Relaxed structures: Cmcm Sr3Sn2O7(100) on P-4m2 AlGaAs2(001) [zincblende (100)]

1 cell of Sr3Sn2O7(100) on 2 of AlGaAs2(001), with [010] along [110]; the film is strained by −1.0% and −2.4% in the plane and +1.6% along its normal. The learned potential PET-MAD placed the film on the substrate, for up to three pairs of terminations. DFT then relaxed up to 6 Å on each side of the interface, with the rest of the substrate held and the rest of the film rigid, and the same atoms of each slab alone.

The interface (8 Al, 16 As, 8 Ga, 28 O, 8 Sn and 12 Sr atoms), relaxed in r2SCAN+rVV10:
80
Lattice="3.9959 3.9959 0 -3.9959 3.9959 0 0 0 56" pbc="T T F"
Ga 0 0 7.332
As -0.003 2.283 7.381
As 0 5.709 7.384
Al -1.999 5.991 8.876
Al 1.997 5.99 8.878
As -2.003 3.994 10.314
As 2.004 3.992 10.313
Ga 0 0 11.727
Ga 0 3.996 11.727
As 0 1.998 13.148
As 0 5.994 13.148
Al -1.998 1.998 14.563
Al 1.998 1.998 14.563
As -1.998 3.996 15.977
As 1.998 3.996 15.977
Ga 0 0 17.398
Ga 0 3.996 17.398
As 0 1.998 18.819
As 0 5.994 18.819
Al -1.998 1.998 20.234
Al 1.998 1.998 20.234
As -1.998 3.996 21.649
As 1.998 3.996 21.649
Ga -0.001 0.009 23.07
Ga 0.002 3.988 23.064
As 0.003 2.001 24.496
As -0.006 5.99 24.464
Al -1.98 5.977 25.903
Al 1.977 5.971 25.883
As -2.227 3.971 27.378
As 2.251 3.996 27.35
Ga 0.017 3.851 28.097
O 0.106 3.65 29.994
Sr -2.102 5.675 30.177
Sr 1.849 5.716 30.156
O -0.162 7.157 30.193
O -0.397 1.538 31.883
O -2.017 3.916 31.944
Sn -0.041 7.511 32.138
Sn -0.052 3.518 32.177
O 1.933 3.162 32.374
O 0.334 5.486 32.424
O -0.299 3.255 34.204
Sr -1.962 5.45 34.194
Sr 2.017 5.411 34.211
O 0.161 7.766 34.176
O 1.978 3.475 35.939
O -0.021 5.47 35.931
Sn -0.023 3.469 36.236
Sn -0.019 7.472 36.236
O -0.018 1.474 36.497
O -2.018 3.47 36.484
Sr 1.953 5.448 38.109
Sr -1.995 5.489 38.11
O 0.175 3.676 38.291
O -0.215 7.262 38.29
O -2.218 5.268 40.52
O 2.174 5.675 40.52
Sr -0.044 3.449 40.702
Sr 0.005 7.487 40.702
O 1.982 3.473 42.316
O -0.021 5.467 42.324
Sn -2.016 5.474 42.575
Sn 1.974 5.467 42.575
O -0.021 1.478 42.872
O -2.021 3.473 42.878
Sr -0.046 3.448 44.605
O 1.719 5.2 44.612
O -1.763 5.74 44.612
Sr 0 7.494 44.603
O -0.022 1.47 46.341
O -2.015 3.472 46.327
Sn -2.017 5.475 46.654
Sn 1.972 5.466 46.654
O 1.968 3.472 46.923
O -0.023 5.476 46.904
Sr -0.078 3.43 48.492
Sr 0.027 7.516 48.492
O -2.226 5.246 48.677
O 2.18 5.69 48.678

The strained slab of Cmcm Sr3Sn2O7(100) alone (28 O, 8 Sn and 12 Sr atoms), relaxed in r2SCAN+rVV10:
48
Lattice="3.9959 3.9959 0 -3.9959 3.9959 0 0 0 32" pbc="T T F"
O 0.169 3.611 6.715
O -0.169 7.259 6.716
Sr 1.776 5.544 6.866
Sr -2.109 5.654 6.869
O -0.463 1.493 8.569
O -2.05 3.905 8.582
Sn -0.065 3.489 8.75
Sn -0.051 7.499 8.75
O 1.944 3.108 8.986
O 0.331 5.491 8.993
O -0.3 3.268 10.798
Sr -1.968 5.427 10.817
Sr 2.008 5.41 10.819
O 0.161 7.745 10.798
O 1.973 3.47 12.546
O -0.026 5.465 12.538
Sn -0.028 3.463 12.843
Sn -0.024 7.466 12.843
O -0.023 1.469 13.104
O -2.023 3.465 13.091
Sr 1.948 5.442 14.716
Sr -2 5.483 14.717
O 0.17 3.671 14.898
O -0.22 7.256 14.897
O -2.223 5.262 17.127
O 2.169 5.669 17.127
Sr -0.049 3.444 17.309
Sr 0 7.481 17.309
O 1.977 3.467 18.923
O -0.025 5.462 18.93
Sn -2.021 5.469 19.181
Sn 1.97 5.461 19.182
O -0.025 1.472 19.479
O -2.026 3.467 19.485
Sr -0.051 3.443 21.212
O 1.714 5.194 21.219
O -1.768 5.734 21.219
Sr -0.005 7.488 21.21
O -0.027 1.464 22.948
O -2.02 3.467 22.934
Sn -2.022 5.469 23.261
Sn 1.967 5.461 23.261
O 1.963 3.467 23.53
O -0.028 5.471 23.511
Sr -0.083 3.425 25.099
Sr 0.022 7.51 25.099
O -2.231 5.241 25.284
O 2.175 5.685 25.285
